Relaxed point defects in HfZr3O8 (P-1)

Each is one defect in a periodic cell, named by the atoms that it adds and removes. Nearby atoms may have rearranged, and its site needn't be the most stable one. Unless it was free, the lattice is the bulk crystal's, which may come from another functional.

One interstitial He atom (HeHf2O16Zr6), relaxed in r2SCAN with the lattice free:
25
Lattice="5.1645 0.0006 0.0083 0.9154 5.2551 0.0045 0.0345 0.0154 10.4623" pbc="T T T"
Zr 1.773 3.757 0.267
O 2.584 1.928 0.989
O 4.929 0.176 1.286
O 5.376 2.785 1.382
O 2.969 4.496 1.827
Hf 1.328 1.153 2.442
Zr 4.709 4.214 2.866
O 3.056 0.878 3.527
O 0.689 2.566 3.905
O 1.147 5.209 3.97
O 3.537 3.509 4.402
Zr 4.255 1.584 5.032
Zr 1.79 3.785 5.473
O 2.511 1.866 6.108
O 4.899 0.157 6.511
O 5.361 2.799 6.625
O 2.988 4.493 6.993
Zr 1.329 1.15 7.626
Hf 4.72 4.215 8.081
O 3.098 0.904 8.682
O 0.71 2.539 9.156
O 1.084 5.155 9.172
O 3.539 3.497 9.594
Zr 4.283 1.594 10.246
He 1.912 0.309 10.333
